Relaxed structures: P-6m2 WC(10-10) on I4/mcm Hf2Si(001)

5 cells of WC(10-10) on 1 of Hf2Si(001), with [2-423] along [100]; the film is strained by +3.2% and +0.7% in the plane and −1.2% along its normal. The learned potential PET-MAD placed the film on the substrate, for up to three pairs of terminations. DFT then relaxed up to 6 Å on each side of the interface, with the rest of the substrate held and the rest of the film rigid, and the same atoms of each slab alone.

The interface (25 C, 20 Hf, 10 Si and 25 W atoms), relaxed in r2SCAN+rVV10:
80
Lattice="6.5379 0 0 0 6.5379 0 0 0 38.4" pbc="T T F"
Si 6.536 0.005 7.232
Si 3.271 3.27 7.231
Hf 2.174 1.095 8.37
Hf 5.445 2.179 8.376
Hf 1.094 4.365 8.367
Hf 4.362 5.445 8.369
Si 0.001 0 9.681
Si 3.267 3.271 9.681
Hf 4.286 1.019 10.953
Hf 1.018 2.25 10.955
Hf 5.519 4.287 10.954
Hf 2.249 5.52 10.956
Si 0 0 12.266
Si 3.269 3.269 12.266
Hf 2.246 1.023 13.555
Hf 5.515 2.246 13.555
Hf 1.023 4.292 13.555
Hf 4.292 5.515 13.555
Si 0 0 14.844
Si 3.269 3.269 14.846
Hf 1.014 2.235 16.147
Hf 5.521 4.302 16.147
Hf 4.299 1.016 16.16
Hf 2.237 5.521 16.16
Si 3.268 3.269 17.344
Si 0 -0.001 17.48
Hf 2.292 1.135 18.699
Hf 5.436 2.285 18.71
Hf 1.097 4.249 18.709
Hf 4.243 5.401 18.7
C 1.923 2.638 20.418
C 4.614 3.879 20.416
C 3.264 6.526 20.485
C 5.87 1.28 20.675
C 0.665 5.231 20.68
W 3.916 1.939 21.297
W 0 3.256 21.342
W 2.621 4.572 21.299
W 1.271 0.632 21.354
W 5.265 5.877 21.355
C 4.565 0.641 22.998
C 0.658 1.955 23.004
C 3.268 3.255 22.963
C 5.878 4.555 23.005
C 1.97 5.869 22.999
W 2.614 1.295 23.818
W 5.223 2.601 23.823
W 1.312 3.909 23.823
W 3.921 5.215 23.818
W 6.537 6.524 23.827
C 5.884 1.293 25.491
C 1.961 2.601 25.491
C 4.577 3.909 25.491
C 0.654 5.216 25.491
C 3.269 6.524 25.491
W 1.304 0.64 26.316
W 3.92 1.948 26.316
W 6.535 3.256 26.316
W 2.612 4.563 26.316
W 5.227 5.871 26.316
C 4.573 0.639 27.972
C 0.65 1.947 27.972
C 3.266 3.255 27.972
C 5.881 4.562 27.972
C 1.958 5.87 27.972
W 2.613 1.295 28.817
W 5.228 2.603 28.817
W 1.305 3.91 28.817
W 3.92 5.218 28.817
W 6.535 6.526 28.817
C 5.88 1.293 30.52
C 1.957 2.6 30.52
C 4.572 3.908 30.52
C 0.649 5.215 30.52
C 3.264 6.523 30.52
W 1.303 0.639 31.209
W 3.919 1.946 31.209
W 6.534 3.254 31.209
W 2.611 4.562 31.209
W 5.226 5.869 31.209

The strained slab of P-6m2 WC(10-10) alone (25 C and 25 W atoms), relaxed in r2SCAN+rVV10:
50
Lattice="6.5379 0 0 0 6.5379 0 0 0 24" pbc="T T F"
C 5.878 1.293 6.763
C 1.955 2.6 6.763
C 4.57 3.908 6.763
C 0.647 5.215 6.763
C 3.262 6.523 6.763
W 1.301 0.639 7.334
W 3.916 1.946 7.334
W 6.531 3.254 7.334
W 2.608 4.561 7.334
W 5.224 5.869 7.334
C 4.569 0.638 9.042
C 0.647 1.946 9.042
C 3.262 3.253 9.042
C 5.877 4.561 9.042
C 1.954 5.869 9.042
W 2.608 1.292 9.853
W 5.224 2.6 9.853
W 1.301 3.908 9.853
W 3.916 5.215 9.853
W 6.531 6.523 9.853
C 5.878 1.292 11.524
C 1.956 2.599 11.524
C 4.571 3.907 11.524
C 0.648 5.215 11.524
C 3.263 6.522 11.524
W 1.299 0.639 12.348
W 3.914 1.946 12.348
W 6.529 3.254 12.348
W 2.606 4.562 12.348
W 5.221 5.869 12.348
C 4.567 0.638 14.005
C 0.645 1.946 14.005
C 3.26 3.253 14.005
C 5.875 4.561 14.005
C 1.952 5.868 14.005
W 2.607 1.294 14.85
W 5.222 2.601 14.85
W 1.3 3.909 14.85
W 3.915 5.217 14.85
W 6.53 6.524 14.85
C 5.874 1.291 16.553
C 1.951 2.599 16.553
C 4.566 3.907 16.553
C 0.644 5.214 16.553
C 3.259 6.522 16.553
W 1.298 0.637 17.241
W 3.913 1.945 17.241
W 6.528 3.253 17.241
W 2.606 4.56 17.241
W 5.221 5.868 17.241

The interface (25 C, 20 Hf, 10 Si and 25 W atoms), relaxed in r2SCAN+rVV10:
80
Lattice="6.5379 0 0 0 6.5379 0 0 0 38.4" pbc="T T F"
Si 3.275 3.272 7.133
Hf 2.204 1.096 8.345
Hf 1.098 4.335 8.344
Hf 5.445 2.21 8.351
Hf 4.327 5.446 8.35
Si 0.001 0 9.543
Si 3.268 3.27 9.604
Hf 4.293 1.018 10.845
Hf 1.019 2.244 10.848
Hf 5.521 4.294 10.847
Hf 2.244 5.521 10.85
Si 0.001 0 12.143
Si 3.271 3.269 12.177
Hf 2.246 1.023 13.45
Hf 5.515 2.246 13.45
Hf 1.023 4.292 13.45
Hf 4.292 5.515 13.45
Si 0 0 14.731
Si 3.269 3.269 14.688
Hf 4.294 1.029 16.032
Hf 1.02 2.257 16.04
Hf 5.517 4.283 16.04
Hf 2.243 5.51 16.032
Si 6.537 0.001 17.235
Si 3.268 3.269 17.246
Hf 2.114 0.896 18.664
Hf 5.59 2.118 18.68
Hf 0.945 4.423 18.68
Hf 4.421 5.645 18.663
Si 3.268 3.272 19.494
C 5.197 0.624 20.455
C 6.536 3.273 20.517
C 1.339 5.921 20.454
C 2.582 1.937 20.67
C 3.954 4.609 20.671
W 0.631 1.316 21.345
W 5.905 5.23 21.345
W 3.268 0.004 21.382
W 4.607 2.595 21.451
W 1.929 3.951 21.45
C 6.537 0.004 23.031
C 3.926 1.303 23.072
C 1.299 2.619 23.067
C 5.237 3.927 23.067
C 2.609 5.243 23.072
W 1.956 0.658 23.888
W 5.889 1.96 23.895
W 3.268 3.273 23.901
W 0.646 4.586 23.895
W 4.58 5.888 23.888
C 5.23 0.658 25.561
C 2.615 1.966 25.561
C 0 3.273 25.561
C 3.923 4.581 25.561
C 1.307 5.889 25.561
W 3.266 0.004 26.386
W 0.65 1.311 26.386
W 4.573 2.619 26.386
W 1.958 3.926 26.386
W 5.881 5.234 26.386
C 6.534 0.005 28.042
C 3.919 1.312 28.042
C 1.304 2.62 28.042
C 5.227 3.927 28.042
C 2.612 5.235 28.042
W 1.959 0.656 28.887
W 5.881 1.964 28.887
W 3.266 3.272 28.887
W 0.651 4.579 28.887
W 4.574 5.887 28.887
C 5.226 0.659 30.59
C 2.611 1.966 30.59
C 6.533 3.274 30.59
C 3.918 4.582 30.59
C 1.303 5.889 30.59
W 3.265 0.005 31.278
W 0.649 1.313 31.278
W 4.572 2.62 31.278
W 1.957 3.928 31.278
W 5.88 5.236 31.278

The interface (25 C, 20 Hf, 10 Si and 25 W atoms), relaxed in r2SCAN+rVV10:
80
Lattice="6.5379 0 0 0 6.5379 0 0 0 38.4" pbc="T T F"
Hf 4.332 1.062 7.687
Hf 1.061 2.208 7.691
Hf 5.475 4.332 7.691
Hf 2.209 5.481 7.693
Si 6.537 0 8.91
Si 3.27 3.268 8.91
Hf 2.243 1.027 10.166
Hf 5.511 2.243 10.168
Hf 1.025 4.297 10.165
Hf 4.296 5.51 10.167
Si 0.002 0 11.476
Si 3.27 3.268 11.476
Hf 4.292 1.023 12.775
Hf 1.023 2.246 12.775
Hf 5.515 4.292 12.775
Hf 2.246 5.515 12.775
Si 0 0 14.012
Si 3.269 3.269 14.021
Hf 2.256 1.025 15.358
Hf 5.512 2.247 15.357
Hf 1.026 4.291 15.357
Hf 4.282 5.513 15.358
Si 0 0 16.543
Si 3.269 3.269 16.585
Hf 4.327 0.977 17.99
Hf 0.989 2.204 17.966
Hf 5.549 4.334 17.966
Hf 2.21 5.561 17.99
Si 0 0 18.863
Si 3.269 3.269 18.883
C 3.269 0.001 19.952
C 5.872 1.372 19.975
C 0.665 5.167 19.975
C 1.934 2.616 20.067
C 4.603 3.923 20.067
W 1.351 0.67 20.848
W 0 3.269 20.821
W 5.186 5.869 20.848
W 3.935 1.924 20.883
W 2.602 4.615 20.883
C 4.582 0.639 22.513
C 0.658 1.961 22.503
C 3.269 3.269 22.52
C 5.88 4.578 22.503
C 1.955 5.899 22.513
W 0 0.001 23.326
W 2.614 1.31 23.341
W 5.237 2.614 23.332
W 1.3 3.925 23.332
W 3.923 5.229 23.341
C 3.27 0 25.002
C 5.885 1.308 25.002
C 1.962 2.615 25.002
C 4.577 3.923 25.002
C 0.655 5.231 25.002
W 1.305 0.655 25.827
W 3.92 1.962 25.827
W 6.535 3.27 25.827
W 2.613 4.578 25.827
W 5.228 5.885 25.827
C 4.574 0.654 27.483
C 0.651 1.962 27.483
C 3.266 3.269 27.483
C 5.881 4.577 27.483
C 1.959 5.884 27.483
W 6.536 0.002 28.328
W 2.614 1.31 28.328
W 5.229 2.617 28.328
W 1.306 3.925 28.328
W 3.921 5.232 28.328
C 3.265 0 30.031
C 5.88 1.307 30.031
C 1.958 2.615 30.031
C 4.573 3.922 30.031
C 0.65 5.23 30.031
W 1.304 0.653 30.719
W 3.92 1.961 30.719
W 6.535 3.269 30.719
W 2.612 4.576 30.719
W 5.227 5.884 30.719
